Relaxed structures: Pnma Ca2Sn(100) on Pnma Sr2Si(100)

1 cell of Ca2Sn(100) on 1 of Sr2Si(100), with [010] along [010]; the film is strained by +1.6% and +0.3% in the plane and −1.8% along its normal. The learned potential PET-MAD placed the film on the substrate, for up to three pairs of terminations. DFT then relaxed up to 6 Å on each side of the interface, with the rest of the substrate held and the rest of the film rigid, and the same atoms of each slab alone.

The strained slab of Pnma Ca2Sn(100) alone (24 Ca and 12 Sn atoms), relaxed in r2SCAN+rVV10:
36
Lattice="5.1204 0 0 0 9.5599 0 0 0 35.84" pbc="T T F"
Ca 1.266 7.806 6.761
Ca 1.266 4.021 7.31
Sn 3.83 5.974 7.913
Sn 1.267 1.097 8.295
Ca 3.829 9.058 8.965
Ca 3.834 3.026 9.859
Ca 1.272 6.617 10.311
Ca 1.268 0.715 11.449
Sn 1.267 3.784 12.072
Sn 3.829 8.567 12.116
Ca 3.826 5.489 12.778
Ca 3.83 1.834 13.868
Ca 1.27 7.776 14.204
Ca 1.27 4.12 15.294
Sn 1.27 1.044 15.96
Sn 3.829 5.821 15.993
Ca 3.831 8.897 16.657
Ca 3.828 2.993 17.751
Ca 1.268 6.611 18.084
Ca 1.268 0.706 19.174
Sn 1.267 3.784 19.837
Sn 3.829 8.567 19.881
Ca 3.826 5.489 20.544
Ca 3.83 1.834 21.633
Ca 1.27 7.776 21.969
Ca 1.27 4.12 23.059
Sn 1.27 1.044 23.725
Sn 3.829 5.821 23.758
Ca 3.832 8.888 24.386
Ca 3.832 2.988 25.525
Ca 1.273 6.582 25.975
Ca 1.27 0.549 26.873
Sn 3.83 8.513 27.543
Sn 1.268 3.637 27.92
Ca 3.826 5.589 28.515
Ca 3.824 1.806 29.079
